Relaxed structures from a DFT study of an adlayer of atomic Si on Ru(10-11)

They can include metastable forms and reference structures, such as a clean host or a free molecule. Learned potentials proposed many of the starting structures, and made any amorphous part.

A slab (Ru56Si), relaxed in rev-vdW-DF2 with the first 28 atoms held:
57
Lattice="9.7555 0 0 -4.8777 9.4871 0 0 0 22.5" pbc="T T F"
Ru 3.493 0 6
Ru 8.371 1.355 6
Ru 3.493 2.711 6
Ru -1.385 4.066 6
Ru 3.493 5.421 6
Ru -1.385 6.777 6
Ru 3.493 8.132 6
Ru 0.866 0 6.343
Ru 5.743 1.355 6.343
Ru 0.866 2.711 6.343
Ru 5.744 4.066 6.343
Ru 0.866 5.421 6.343
Ru 5.744 6.777 6.343
Ru 0.866 8.132 6.343
Ru 7.241 0 8.058
Ru 2.363 1.355 8.058
Ru 7.241 2.711 8.058
Ru 2.363 4.066 8.058
Ru -2.515 5.421 8.058
Ru 2.363 6.777 8.058
Ru -2.515 8.132 8.058
Ru 4.614 0 8.401
Ru -0.264 1.355 8.401
Ru 4.614 2.711 8.401
Ru -0.264 4.066 8.401
Ru 4.614 5.421 8.401
Ru -0.264 6.777 8.401
Ru 4.614 8.132 8.401
Ru 1.228 0.012 10.135
Ru 6.108 4.067 10.133
Ru 1.22 5.434 10.132
Ru 1.219 8.133 10.132
Ru 6.091 1.36 10.155
Ru 1.215 2.721 10.153
Ru 6.11 6.782 10.166
Ru 3.47 1.374 10.478
Ru 8.348 2.703 10.48
Ru 3.472 4.085 10.493
Ru -1.402 5.426 10.48
Ru 3.473 6.782 10.503
Ru -1.403 8.138 10.48
Ru 3.469 9.477 10.496
Ru 4.988 0.006 12.139
Ru 0.127 1.373 12.138
Ru 5.006 2.705 12.14
Ru 0.11 4.071 12.138
Ru 0.13 6.782 12.14
Ru 5.048 5.408 12.186
Ru 5.047 8.155 12.189
Ru 2.349 0.025 12.425
Ru 7.212 1.369 12.425
Ru 2.334 2.709 12.424
Ru 7.228 4.056 12.426
Ru -2.483 6.784 12.437
Ru 2.312 5.365 12.482
Ru 2.31 8.199 12.478
Si 3.796 6.778 13.714

A slab (Ru56Si), relaxed in rev-vdW-DF2 with the first 28 atoms held:
57
Lattice="9.7555 0 0 -4.8777 9.4871 0 0 0 22.5" pbc="T T F"
Ru 3.493 0 6
Ru 8.371 1.355 6
Ru 3.493 2.711 6
Ru -1.385 4.066 6
Ru 3.493 5.421 6
Ru -1.385 6.777 6
Ru 3.493 8.132 6
Ru 0.866 0 6.343
Ru 5.743 1.355 6.343
Ru 0.866 2.711 6.343
Ru 5.744 4.066 6.343
Ru 0.866 5.421 6.343
Ru 5.744 6.777 6.343
Ru 0.866 8.132 6.343
Ru 7.241 0 8.058
Ru 2.363 1.355 8.058
Ru 7.241 2.711 8.058
Ru 2.363 4.066 8.058
Ru -2.515 5.421 8.058
Ru 2.363 6.777 8.058
Ru -2.515 8.132 8.058
Ru 4.614 0 8.401
Ru -0.264 1.355 8.401
Ru 4.614 2.711 8.401
Ru -0.264 4.066 8.401
Ru 4.614 5.421 8.401
Ru -0.264 6.777 8.401
Ru 4.614 8.132 8.401
Ru 6.109 1.363 10.15
Ru 1.224 2.72 10.149
Ru 1.232 0.008 10.173
Ru 6.097 4.07 10.156
Ru 1.221 5.432 10.156
Ru 6.102 6.784 10.151
Ru 1.231 8.14 10.151
Ru 8.373 0.004 10.488
Ru 3.471 1.365 10.479
Ru 8.34 2.728 10.474
Ru 3.473 4.068 10.501
Ru -1.402 5.428 10.5
Ru 3.464 6.771 10.477
Ru -1.405 8.132 10.475
Ru 5.024 0.003 12.136
Ru 0.139 4.081 12.146
Ru 5.019 5.419 12.145
Ru 0.092 1.391 12.173
Ru 5.003 2.71 12.153
Ru 0.125 6.788 12.152
Ru 4.975 8.114 12.176
Ru 7.203 1.366 12.428
Ru 2.351 2.748 12.432
Ru 7.221 4.059 12.431
Ru 2.343 5.44 12.429
Ru -2.524 6.752 12.43
Ru 2.327 8.133 12.432
Ru 2.46 0.004 12.481
Si 0.683 0.019 14.025

A slab (Ru56Si4), relaxed in rev-vdW-DF2 with the first 28 atoms held:
60
Lattice="9.7555 0 0 -4.8777 9.4871 0 0 0 22.5" pbc="T T F"
Ru 3.493 0 6
Ru 8.371 1.355 6
Ru 3.493 2.711 6
Ru -1.385 4.066 6
Ru 3.493 5.421 6
Ru -1.385 6.777 6
Ru 3.493 8.132 6
Ru 0.866 0 6.343
Ru 5.743 1.355 6.343
Ru 0.866 2.711 6.343
Ru 5.744 4.066 6.343
Ru 0.866 5.421 6.343
Ru 5.744 6.777 6.343
Ru 0.866 8.132 6.343
Ru 7.241 0 8.058
Ru 2.363 1.355 8.058
Ru 7.241 2.711 8.058
Ru 2.363 4.066 8.058
Ru -2.515 5.421 8.058
Ru 2.363 6.777 8.058
Ru -2.515 8.132 8.058
Ru 4.614 0 8.401
Ru -0.264 1.355 8.401
Ru 4.614 2.711 8.401
Ru -0.264 4.066 8.401
Ru 4.614 5.421 8.401
Ru -0.264 6.777 8.401
Ru 4.614 8.132 8.401
Ru 1.224 0.001 10.124
Ru 6.103 1.357 10.09
Ru 1.221 2.718 10.125
Ru 6.087 4.07 10.144
Ru 1.228 5.427 10.094
Ru 6.107 6.777 10.094
Ru 1.208 8.136 10.146
Ru 8.344 0.001 10.492
Ru 3.466 1.36 10.484
Ru 8.347 2.715 10.495
Ru 3.462 4.071 10.48
Ru -1.412 5.413 10.484
Ru 3.468 6.794 10.491
Ru -1.415 8.135 10.481
Ru 5.011 0.013 12.155
Ru 0.145 1.356 12.2
Ru 5.011 2.703 12.152
Ru 0.155 4.081 12.161
Ru 4.997 5.435 12.166
Ru 0.121 6.764 12.162
Ru 5.034 8.125 12.165
Ru 2.356 0.038 12.471
Ru 7.194 1.361 12.49
Ru 2.357 2.673 12.474
Ru 7.222 4.119 12.466
Ru 2.323 5.456 12.459
Ru -2.554 6.748 12.458
Ru 2.344 8.082 12.467
Si -1.042 2.78 13.794
Si 3.832 4.07 13.754
Si -1.045 8.125 13.754
Si 3.827 9.421 13.794

A slab (Ru56Si4), relaxed in rev-vdW-DF2 with the first 28 atoms held:
60
Lattice="9.7555 0 0 -4.8777 9.4871 0 0 0 22.5" pbc="T T F"
Ru 3.493 0 6
Ru 8.371 1.355 6
Ru 3.493 2.711 6
Ru -1.385 4.066 6
Ru 3.493 5.421 6
Ru -1.385 6.777 6
Ru 3.493 8.132 6
Ru 0.866 0 6.343
Ru 5.743 1.355 6.343
Ru 0.866 2.711 6.343
Ru 5.744 4.066 6.343
Ru 0.866 5.421 6.343
Ru 5.744 6.777 6.343
Ru 0.866 8.132 6.343
Ru 7.241 0 8.058
Ru 2.363 1.355 8.058
Ru 7.241 2.711 8.058
Ru 2.363 4.066 8.058
Ru -2.515 5.421 8.058
Ru 2.363 6.777 8.058
Ru -2.515 8.132 8.058
Ru 4.614 0 8.401
Ru -0.264 1.355 8.401
Ru 4.614 2.711 8.401
Ru -0.264 4.066 8.401
Ru 4.614 5.421 8.401
Ru -0.264 6.777 8.401
Ru 4.614 8.132 8.401
Ru 1.224 0 10.119
Ru 6.098 1.36 10.121
Ru 1.219 2.72 10.131
Ru 6.089 4.08 10.115
Ru 1.229 5.426 10.107
Ru 6.093 6.77 10.115
Ru 1.221 8.131 10.127
Ru 8.353 0.009 10.49
Ru 3.473 1.353 10.492
Ru 8.344 2.718 10.492
Ru 3.468 4.054 10.472
Ru -1.414 5.425 10.492
Ru 3.47 6.798 10.473
Ru -1.411 8.129 10.491
Ru 4.957 5.422 12.128
Ru 5.033 0.001 12.183
Ru 0.154 1.363 12.184
Ru 5.023 2.731 12.157
Ru 0.142 4.087 12.172
Ru 0.145 6.761 12.173
Ru 5.025 8.119 12.162
Ru 2.351 5.424 12.406
Ru 2.353 0.001 12.501
Ru 7.23 1.357 12.506
Ru 2.361 2.777 12.473
Ru 7.188 4.117 12.462
Ru -2.568 6.729 12.461
Ru 2.361 8.068 12.47
Si 3.855 1.421 13.799
Si -1.043 2.791 13.789
Si -1.049 8.054 13.787
Si 3.85 9.422 13.798

A slab (Ru56Si4), relaxed in rev-vdW-DF2 with the first 28 atoms held:
60
Lattice="9.7555 0 0 -4.8777 9.4871 0 0 0 22.5" pbc="T T F"
Ru 3.493 0 6
Ru 8.371 1.355 6
Ru 3.493 2.711 6
Ru -1.385 4.066 6
Ru 3.493 5.421 6
Ru -1.385 6.777 6
Ru 3.493 8.132 6
Ru 0.866 0 6.343
Ru 5.743 1.355 6.343
Ru 0.866 2.711 6.343
Ru 5.744 4.066 6.343
Ru 0.866 5.421 6.343
Ru 5.744 6.777 6.343
Ru 0.866 8.132 6.343
Ru 7.241 0 8.058
Ru 2.363 1.355 8.058
Ru 7.241 2.711 8.058
Ru 2.363 4.066 8.058
Ru -2.515 5.421 8.058
Ru 2.363 6.777 8.058
Ru -2.515 8.132 8.058
Ru 4.614 0 8.401
Ru -0.264 1.355 8.401
Ru 4.614 2.711 8.401
Ru -0.264 4.066 8.401
Ru 4.614 5.421 8.401
Ru -0.264 6.777 8.401
Ru 4.614 8.132 8.401
Ru 1.212 0.018 10.114
Ru 6.102 1.356 10.144
Ru 1.215 2.705 10.097
Ru 6.112 4.066 10.109
Ru 1.209 5.422 10.132
Ru 6.099 6.788 10.132
Ru 1.225 8.134 10.096
Ru 3.462 1.367 10.493
Ru 8.35 2.718 10.47
Ru 3.472 4.064 10.505
Ru -1.407 5.437 10.48
Ru 3.466 6.76 10.486
Ru -1.41 8.153 10.491
Ru 3.469 9.475 10.476
Ru 0.104 1.359 12.123
Ru 0.121 4.052 12.149
Ru 5.022 0 12.175
Ru 5.043 2.704 12.217
Ru 5.052 5.428 12.188
Ru 0.136 6.794 12.159
Ru 5.009 8.146 12.163
Ru 7.264 1.351 12.421
Ru 2.302 2.706 12.492
Ru 7.247 4.016 12.476
Ru 2.342 5.429 12.496
Ru -2.519 6.823 12.473
Ru 2.327 8.181 12.459
Ru -2.566 9.454 12.46
Si 3.805 1.281 13.796
Si 3.835 4.069 13.837
Si -1.028 5.427 13.756
Si 3.836 6.848 13.798

A slab (Ru56Si4), relaxed in rev-vdW-DF2 with the first 28 atoms held:
60
Lattice="9.7555 0 0 -4.8777 9.4871 0 0 0 22.5" pbc="T T F"
Ru 3.493 0 6
Ru 8.371 1.355 6
Ru 3.493 2.711 6
Ru -1.385 4.066 6
Ru 3.493 5.421 6
Ru -1.385 6.777 6
Ru 3.493 8.132 6
Ru 0.866 0 6.343
Ru 5.743 1.355 6.343
Ru 0.866 2.711 6.343
Ru 5.744 4.066 6.343
Ru 0.866 5.421 6.343
Ru 5.744 6.777 6.343
Ru 0.866 8.132 6.343
Ru 7.241 0 8.058
Ru 2.363 1.355 8.058
Ru 7.241 2.711 8.058
Ru 2.363 4.066 8.058
Ru -2.515 5.421 8.058
Ru 2.363 6.777 8.058
Ru -2.515 8.132 8.058
Ru 4.614 0 8.401
Ru -0.264 1.355 8.401
Ru 4.614 2.711 8.401
Ru -0.264 4.066 8.401
Ru 4.614 5.421 8.401
Ru -0.264 6.777 8.401
Ru 4.614 8.132 8.401
Ru 1.234 0.004 10.124
Ru 6.091 1.345 10.105
Ru 1.216 2.722 10.129
Ru 6.097 4.064 10.128
Ru 1.209 5.438 10.105
Ru 6.114 6.782 10.123
Ru 1.195 8.136 10.123
Ru 3.474 1.389 10.472
Ru 8.344 2.691 10.493
Ru 3.466 4.093 10.493
Ru -1.407 5.396 10.472
Ru 3.467 6.792 10.507
Ru -1.408 8.136 10.455
Ru 3.465 9.477 10.503
Ru 0.087 6.785 12.117
Ru 0.089 9.486 12.121
Ru 0.169 1.352 12.208
Ru 5.021 2.708 12.161
Ru 0.144 4.078 12.158
Ru 5.044 5.434 12.216
Ru 5.064 8.136 12.224
Ru -2.485 6.785 12.424
Ru -2.483 9.482 12.424
Ru 7.185 1.366 12.488
Ru 2.366 2.66 12.468
Ru 7.244 4.119 12.466
Ru 2.307 5.417 12.491
Ru 2.289 8.136 12.5
Si 8.688 0.01 13.833
Si -1.04 2.774 13.805
Si 3.835 4.006 13.804
Si 3.806 6.776 13.838

A slab (Ru56Si7), relaxed in rev-vdW-DF2 with the first 28 atoms held:
63
Lattice="9.7555 0 0 -4.8777 9.4871 0 0 0 22.5" pbc="T T F"
Ru 3.493 0 6
Ru 8.371 1.355 6
Ru 3.493 2.711 6
Ru -1.385 4.066 6
Ru 3.493 5.421 6
Ru -1.385 6.777 6
Ru 3.493 8.132 6
Ru 0.866 0 6.343
Ru 5.743 1.355 6.343
Ru 0.866 2.711 6.343
Ru 5.744 4.066 6.343
Ru 0.866 5.421 6.343
Ru 5.744 6.777 6.343
Ru 0.866 8.132 6.343
Ru 7.241 0 8.058
Ru 2.363 1.355 8.058
Ru 7.241 2.711 8.058
Ru 2.363 4.066 8.058
Ru -2.515 5.421 8.058
Ru 2.363 6.777 8.058
Ru -2.515 8.132 8.058
Ru 4.614 0 8.401
Ru -0.264 1.355 8.401
Ru 4.614 2.711 8.401
Ru -0.264 4.066 8.401
Ru 4.614 5.421 8.401
Ru -0.264 6.777 8.401
Ru 4.614 8.132 8.401
Ru 1.21 0.005 10.099
Ru 6.088 1.36 10.099
Ru 1.21 2.715 10.099
Ru 6.087 4.071 10.099
Ru 1.21 5.426 10.099
Ru 6.087 6.781 10.099
Ru 1.21 8.136 10.099
Ru 8.349 0.003 10.486
Ru 3.472 1.358 10.486
Ru 8.349 2.713 10.486
Ru 3.472 4.069 10.486
Ru -1.406 5.424 10.486
Ru 3.472 6.779 10.486
Ru -1.406 8.134 10.486
Ru 5.037 0 12.18
Ru 0.159 1.355 12.18
Ru 5.037 2.711 12.18
Ru 0.159 4.066 12.18
Ru 5.037 5.422 12.179
Ru 0.159 6.777 12.18
Ru 5.037 8.132 12.18
Ru 7.232 1.354 12.492
Ru 2.354 2.709 12.492
Ru 7.232 4.065 12.492
Ru 2.354 5.42 12.492
Ru -2.524 6.775 12.492
Ru 2.354 8.131 12.492
Ru -2.524 9.486 12.492
Si 8.749 0.002 13.873
Si 3.871 1.357 13.873
Si -1.007 2.712 13.873
Si 3.871 4.067 13.873
Si -1.007 5.423 13.873
Si 3.871 6.778 13.873
Si -1.007 8.133 13.873

A slab (Ru56Si7), relaxed in rev-vdW-DF2 with the first 28 atoms held:
63
Lattice="9.7555 0 0 -4.8777 9.4871 0 0 0 22.5" pbc="T T F"
Ru 3.493 0 6
Ru 8.371 1.355 6
Ru 3.493 2.711 6
Ru -1.385 4.066 6
Ru 3.493 5.421 6
Ru -1.385 6.777 6
Ru 3.493 8.132 6
Ru 0.866 0 6.343
Ru 5.743 1.355 6.343
Ru 0.866 2.711 6.343
Ru 5.744 4.066 6.343
Ru 0.866 5.421 6.343
Ru 5.744 6.777 6.343
Ru 0.866 8.132 6.343
Ru 7.241 0 8.058
Ru 2.363 1.355 8.058
Ru 7.241 2.711 8.058
Ru 2.363 4.066 8.058
Ru -2.515 5.421 8.058
Ru 2.363 6.777 8.058
Ru -2.515 8.132 8.058
Ru 4.614 0 8.401
Ru -0.264 1.355 8.401
Ru 4.614 2.711 8.401
Ru -0.264 4.066 8.401
Ru 4.614 5.421 8.401
Ru -0.264 6.777 8.401
Ru 4.614 8.132 8.401
Ru 1.228 0 10.093
Ru 6.072 1.374 10.114
Ru 1.235 2.705 10.121
Ru 6.089 4.069 10.091
Ru 1.238 5.435 10.122
Ru 6.076 6.763 10.11
Ru 1.229 8.134 10.093
Ru 8.35 0.014 10.489
Ru 3.475 1.34 10.471
Ru 8.345 2.701 10.482
Ru 3.47 4.064 10.498
Ru -1.408 5.434 10.483
Ru 3.477 6.792 10.469
Ru -1.407 8.118 10.487
Ru 0.135 4.067 12.107
Ru 0.154 1.355 12.177
Ru 5.027 2.721 12.167
Ru 5.029 5.413 12.164
Ru 0.156 6.78 12.182
Ru 5.036 8.139 12.164
Ru 0.157 9.481 12.161
Ru 2.356 0.004 12.488
Ru 7.236 1.358 12.493
Ru 2.367 2.727 12.527
Ru 7.235 4.063 12.523
Ru 2.367 5.403 12.527
Ru -2.522 6.772 12.494
Ru 2.359 8.126 12.487
Si 3.902 1.389 13.824
Si 3.902 6.74 13.823
Si -0.989 2.694 13.905
Si -1 5.434 13.905
Si -1.013 8.154 13.864
Si 3.87 9.467 13.866
Si 1.235 4.071 14.287

A slab (Ru56Si9), relaxed in rev-vdW-DF2 with the first 28 atoms held:
65
Lattice="9.7555 0 0 -4.8777 9.4871 0 0 0 22.5" pbc="T T F"
Ru 3.493 0 6
Ru 8.371 1.355 6
Ru 3.493 2.711 6
Ru -1.385 4.066 6
Ru 3.493 5.421 6
Ru -1.385 6.777 6
Ru 3.493 8.132 6
Ru 0.866 0 6.343
Ru 5.743 1.355 6.343
Ru 0.866 2.711 6.343
Ru 5.744 4.066 6.343
Ru 0.866 5.421 6.343
Ru 5.744 6.777 6.343
Ru 0.866 8.132 6.343
Ru 7.241 0 8.058
Ru 2.363 1.355 8.058
Ru 7.241 2.711 8.058
Ru 2.363 4.066 8.058
Ru -2.515 5.421 8.058
Ru 2.363 6.777 8.058
Ru -2.515 8.132 8.058
Ru 4.614 0 8.401
Ru -0.264 1.355 8.401
Ru 4.614 2.711 8.401
Ru -0.264 4.066 8.401
Ru 4.614 5.421 8.401
Ru -0.264 6.777 8.401
Ru 4.614 8.132 8.401
Ru 1.216 0.009 10.085
Ru 6.096 1.356 10.108
Ru 1.226 2.708 10.119
Ru 6.104 4.073 10.119
Ru 1.221 5.426 10.11
Ru 6.095 6.771 10.086
Ru 1.224 8.131 10.085
Ru 3.473 1.341 10.473
Ru 8.346 2.7 10.497
Ru 3.47 4.076 10.495
Ru -1.405 5.433 10.469
Ru 3.476 6.785 10.475
Ru -1.412 8.13 10.483
Ru 3.476 9.478 10.476
Ru 5.022 2.715 12.113
Ru 0.148 4.067 12.112
Ru 0.157 1.356 12.183
Ru 5.038 5.421 12.183
Ru 0.15 6.784 12.156
Ru 5.042 8.133 12.16
Ru 0.148 9.479 12.154
Ru 2.361 0.002 12.487
Ru 7.237 1.34 12.533
Ru 2.363 5.438 12.538
Ru -2.517 6.773 12.49
Ru 2.364 8.132 12.494
Ru 2.397 2.71 12.623
Ru 7.279 4.064 12.626
Si 3.929 1.28 13.93
Si -0.954 5.495 13.933
Si 3.905 6.81 13.881
Si -1.001 8.132 13.872
Si 3.904 9.457 13.88
Si -0.903 2.646 13.977
Si 3.964 4.126 13.978
Si 6.014 2.71 14.357
Si 1.143 4.079 14.354

A slab (Ru56Si9), relaxed in rev-vdW-DF2 with the first 28 atoms held:
65
Lattice="9.7555 0 0 -4.8777 9.4871 0 0 0 22.5" pbc="T T F"
Ru 3.493 0 6
Ru 8.371 1.355 6
Ru 3.493 2.711 6
Ru -1.385 4.066 6
Ru 3.493 5.421 6
Ru -1.385 6.777 6
Ru 3.493 8.132 6
Ru 0.866 0 6.343
Ru 5.743 1.355 6.343
Ru 0.866 2.711 6.343
Ru 5.744 4.066 6.343
Ru 0.866 5.421 6.343
Ru 5.744 6.777 6.343
Ru 0.866 8.132 6.343
Ru 7.241 0 8.058
Ru 2.363 1.355 8.058
Ru 7.241 2.711 8.058
Ru 2.363 4.066 8.058
Ru -2.515 5.421 8.058
Ru 2.363 6.777 8.058
Ru -2.515 8.132 8.058
Ru 4.614 0 8.401
Ru -0.264 1.355 8.401
Ru 4.614 2.711 8.401
Ru -0.264 4.066 8.401
Ru 4.614 5.421 8.401
Ru -0.264 6.777 8.401
Ru 4.614 8.132 8.401
Ru 1.218 0.006 10.106
Ru 6.103 1.363 10.115
Ru 1.215 2.7 10.086
Ru 6.088 4.076 10.1
Ru 1.231 5.424 10.111
Ru 6.108 6.763 10.1
Ru 1.229 8.14 10.116
Ru 8.348 0.03 10.478
Ru 3.47 1.354 10.498
Ru -1.395 2.715 10.49
Ru 3.478 4.055 10.479
Ru -1.409 5.405 10.473
Ru 3.489 6.75 10.479
Ru -1.421 8.137 10.477
Ru 5.032 0.003 12.15
Ru 0.133 6.779 12.135
Ru 5.017 8.116 12.083
Ru 0.143 1.338 12.231
Ru 5.031 2.704 12.175
Ru 0.154 4.073 12.153
Ru 5.014 5.443 12.216
Ru 2.382 0.029 12.521
Ru 2.352 2.713 12.478
Ru 7.237 4.066 12.481
Ru 2.359 5.442 12.518
Ru 2.379 8.114 12.514
Ru 7.254 1.344 12.551
Ru -2.484 6.763 12.603
Si 3.861 4.084 13.85
Si 3.857 1.429 13.928
Si -0.995 2.757 13.867
Si -0.953 5.347 13.944
Si -1.001 8.17 13.92
Si 4.079 9.28 13.956
Si 5.405 6.964 14.175
Si 1.252 6.724 14.32
Si 1.288 9.454 14.361

A slab (Ru56Si9), relaxed in rev-vdW-DF2 with the first 28 atoms held:
65
Lattice="9.7555 0 0 -4.8777 9.4871 0 0 0 22.5" pbc="T T F"
Ru 3.493 0 6
Ru 8.371 1.355 6
Ru 3.493 2.711 6
Ru -1.385 4.066 6
Ru 3.493 5.421 6
Ru -1.385 6.777 6
Ru 3.493 8.132 6
Ru 0.866 0 6.343
Ru 5.743 1.355 6.343
Ru 0.866 2.711 6.343
Ru 5.744 4.066 6.343
Ru 0.866 5.421 6.343
Ru 5.744 6.777 6.343
Ru 0.866 8.132 6.343
Ru 7.241 0 8.058
Ru 2.363 1.355 8.058
Ru 7.241 2.711 8.058
Ru 2.363 4.066 8.058
Ru -2.515 5.421 8.058
Ru 2.363 6.777 8.058
Ru -2.515 8.132 8.058
Ru 4.614 0 8.401
Ru -0.264 1.355 8.401
Ru 4.614 2.711 8.401
Ru -0.264 4.066 8.401
Ru 4.614 5.421 8.401
Ru -0.264 6.777 8.401
Ru 4.614 8.132 8.401
Ru 6.092 1.358 10.102
Ru 1.222 2.72 10.091
Ru 6.102 4.064 10.114
Ru 1.215 5.421 10.089
Ru 6.091 6.779 10.087
Ru 1.222 8.139 10.116
Ru -3.658 9.481 10.093
Ru 3.458 1.355 10.482
Ru -1.393 2.727 10.477
Ru 3.471 4.073 10.488
Ru -1.394 5.424 10.48
Ru 3.483 6.775 10.482
Ru -1.408 8.123 10.489
Ru 3.484 9.471 10.479
Ru 0.154 1.355 12.14
Ru 5.023 0.002 12.157
Ru 5.023 2.712 12.155
Ru 0.154 4.057 12.204
Ru 5.038 5.409 12.168
Ru 0.161 6.788 12.169
Ru 5.028 8.14 12.2
Ru 7.256 1.356 12.486
Ru 2.371 2.724 12.514
Ru 7.255 4.051 12.55
Ru 2.356 5.423 12.485
Ru -2.521 6.773 12.479
Ru -2.504 9.469 12.518
Ru 2.374 8.145 12.555
Si 3.809 1.357 13.917
Si 3.859 4.109 13.934
Si -0.989 5.462 13.869
Si 3.893 6.734 13.871
Si -1.014 8.082 13.934
Si 8.918 0.059 13.991
Si -0.834 2.647 13.998
Si 6.137 0.03 14.374
Si 6.15 2.694 14.37

A slab (Ru56Si9), relaxed in rev-vdW-DF2 with the first 28 atoms held:
65
Lattice="9.7555 0 0 -4.8777 9.4871 0 0 0 22.5" pbc="T T F"
Ru 3.493 0 6
Ru 8.371 1.355 6
Ru 3.493 2.711 6
Ru -1.385 4.066 6
Ru 3.493 5.421 6
Ru -1.385 6.777 6
Ru 3.493 8.132 6
Ru 0.866 0 6.343
Ru 5.743 1.355 6.343
Ru 0.866 2.711 6.343
Ru 5.744 4.066 6.343
Ru 0.866 5.421 6.343
Ru 5.744 6.777 6.343
Ru 0.866 8.132 6.343
Ru 7.241 0 8.058
Ru 2.363 1.355 8.058
Ru 7.241 2.711 8.058
Ru 2.363 4.066 8.058
Ru -2.515 5.421 8.058
Ru 2.363 6.777 8.058
Ru -2.515 8.132 8.058
Ru 4.614 0 8.401
Ru -0.264 1.355 8.401
Ru 4.614 2.711 8.401
Ru -0.264 4.066 8.401
Ru 4.614 5.421 8.401
Ru -0.264 6.777 8.401
Ru 4.614 8.132 8.401
Ru 1.217 -0.001 10.133
Ru 6.112 1.359 10.107
Ru 1.225 2.701 10.084
Ru 6.089 4.08 10.104
Ru 1.238 5.427 10.109
Ru 6.105 6.773 10.104
Ru 1.226 8.139 10.121
Ru 8.354 0.019 10.484
Ru 3.479 1.364 10.461
Ru -1.397 2.722 10.483
Ru 3.476 4.056 10.469
Ru -1.4 5.402 10.471
Ru 3.478 6.763 10.477
Ru -1.422 8.132 10.486
Ru 5.024 0.002 12.134
Ru 5.027 2.703 12.146
Ru 0.123 6.772 12.138
Ru 5.023 8.122 12.112
Ru 0.147 1.352 12.207
Ru 0.155 4.077 12.154
Ru 5.019 5.413 12.167
Ru 7.249 1.35 12.549
Ru 2.354 2.715 12.476
Ru 7.234 4.067 12.491
Ru 2.383 5.442 12.51
Ru 2.379 8.106 12.542
Ru 2.393 0.031 12.582
Ru -2.521 6.743 12.593
Si 3.888 4.085 13.838
Si 3.889 1.477 13.936
Si -0.981 2.751 13.869
Si -0.965 8.131 13.941
Si 3.96 9.377 13.929
Si -0.963 5.345 13.951
Si 1.267 6.663 14.32
Si -3.654 8.192 14.301
Si 1.213 9.484 14.361

A slab (Ru56Si11), relaxed in rev-vdW-DF2 with the first 28 atoms held:
67
Lattice="9.7555 0 0 -4.8777 9.4871 0 0 0 22.5" pbc="T T F"
Ru 3.493 0 6
Ru 8.371 1.355 6
Ru 3.493 2.711 6
Ru -1.385 4.066 6
Ru 3.493 5.421 6
Ru -1.385 6.777 6
Ru 3.493 8.132 6
Ru 0.866 0 6.343
Ru 5.743 1.355 6.343
Ru 0.866 2.711 6.343
Ru 5.744 4.066 6.343
Ru 0.866 5.421 6.343
Ru 5.744 6.777 6.343
Ru 0.866 8.132 6.343
Ru 7.241 0 8.058
Ru 2.363 1.355 8.058
Ru 7.241 2.711 8.058
Ru 2.363 4.066 8.058
Ru -2.515 5.421 8.058
Ru 2.363 6.777 8.058
Ru -2.515 8.132 8.058
Ru 4.614 0 8.401
Ru -0.264 1.355 8.401
Ru 4.614 2.711 8.401
Ru -0.264 4.066 8.401
Ru 4.614 5.421 8.401
Ru -0.264 6.777 8.401
Ru 4.614 8.132 8.401
Ru 1.22 0.003 10.095
Ru 6.104 1.355 10.103
Ru 1.23 2.705 10.116
Ru 6.109 4.074 10.133
Ru 1.229 5.422 10.108
Ru 6.095 6.77 10.098
Ru 1.231 8.136 10.088
Ru 3.492 1.349 10.473
Ru 8.35 2.701 10.49
Ru 3.46 4.062 10.497
Ru -1.394 5.42 10.471
Ru 3.469 6.779 10.479
Ru -1.404 8.148 10.472
Ru 3.481 9.479 10.476
Ru 5.032 2.717 12.141
Ru 0.145 4.064 12.128
Ru 0.143 6.785 12.132
Ru 0.146 1.343 12.164
Ru 5.031 5.423 12.166
Ru 5.02 8.129 12.152
Ru 0.145 9.478 12.183
Ru 7.25 1.346 12.517
Ru -2.491 6.79 12.491
Ru 2.374 8.146 12.517
Ru -2.5 9.472 12.512
Ru 2.393 2.693 12.581
Ru 2.383 5.42 12.565
Ru 7.305 4.08 12.689
Si 8.762 0.01 13.955
Si 3.877 1.28 13.958
Si -0.877 2.624 13.993
Si 3.925 4.056 13.986
Si -0.82 5.533 14.007
Si 3.814 6.81 13.953
Si -0.83 8.099 14.005
Si 6.056 2.522 14.371
Si 1.175 4.018 14.37
Si 6.107 5.548 14.399
Si -3.569 8.204 14.374

A slab (Ru56Si11), relaxed in rev-vdW-DF2 with the first 28 atoms held:
67
Lattice="9.7555 0 0 -4.8777 9.4871 0 0 0 22.5" pbc="T T F"
Ru 3.493 0 6
Ru 8.371 1.355 6
Ru 3.493 2.711 6
Ru -1.385 4.066 6
Ru 3.493 5.421 6
Ru -1.385 6.777 6
Ru 3.493 8.132 6
Ru 0.866 0 6.343
Ru 5.743 1.355 6.343
Ru 0.866 2.711 6.343
Ru 5.744 4.066 6.343
Ru 0.866 5.421 6.343
Ru 5.744 6.777 6.343
Ru 0.866 8.132 6.343
Ru 7.241 0 8.058
Ru 2.363 1.355 8.058
Ru 7.241 2.711 8.058
Ru 2.363 4.066 8.058
Ru -2.515 5.421 8.058
Ru 2.363 6.777 8.058
Ru -2.515 8.132 8.058
Ru 4.614 0 8.401
Ru -0.264 1.355 8.401
Ru 4.614 2.711 8.401
Ru -0.264 4.066 8.401
Ru 4.614 5.421 8.401
Ru -0.264 6.777 8.401
Ru 4.614 8.132 8.401
Ru 1.226 0.006 10.094
Ru 6.097 1.346 10.111
Ru 1.232 2.715 10.111
Ru 6.105 4.063 10.127
Ru 1.219 5.427 10.121
Ru 6.105 6.765 10.111
Ru 1.243 8.14 10.092
Ru 8.356 0.002 10.47
Ru 3.481 1.357 10.464
Ru 8.351 2.701 10.499
Ru 3.46 4.072 10.504
Ru -1.408 5.41 10.47
Ru 3.467 6.771 10.476
Ru -1.397 8.153 10.469
Ru 5.028 2.712 12.144
Ru 0.139 4.07 12.142
Ru 0.133 6.806 12.097
Ru 5.017 8.129 12.137
Ru 0.145 1.351 12.153
Ru 5.036 5.415 12.164
Ru 0.132 9.461 12.17
Ru 7.256 1.354 12.521
Ru -2.488 6.802 12.509
Ru -2.505 9.465 12.491
Ru 2.393 2.691 12.576
Ru 2.39 5.407 12.558
Ru 2.4 8.146 12.594
Ru 7.304 4.076 12.676
Si 3.884 1.201 13.928
Si 3.873 6.766 13.949
Si 8.824 0.036 13.958
Si -0.889 2.631 13.998
Si 3.904 4.026 13.993
Si -0.787 5.636 13.977
Si 0.543 8.039 14.173
Si -3.57 8.265 14.315
Si 6.04 2.586 14.377
Si 1.161 3.996 14.376
Si 6.137 5.56 14.385
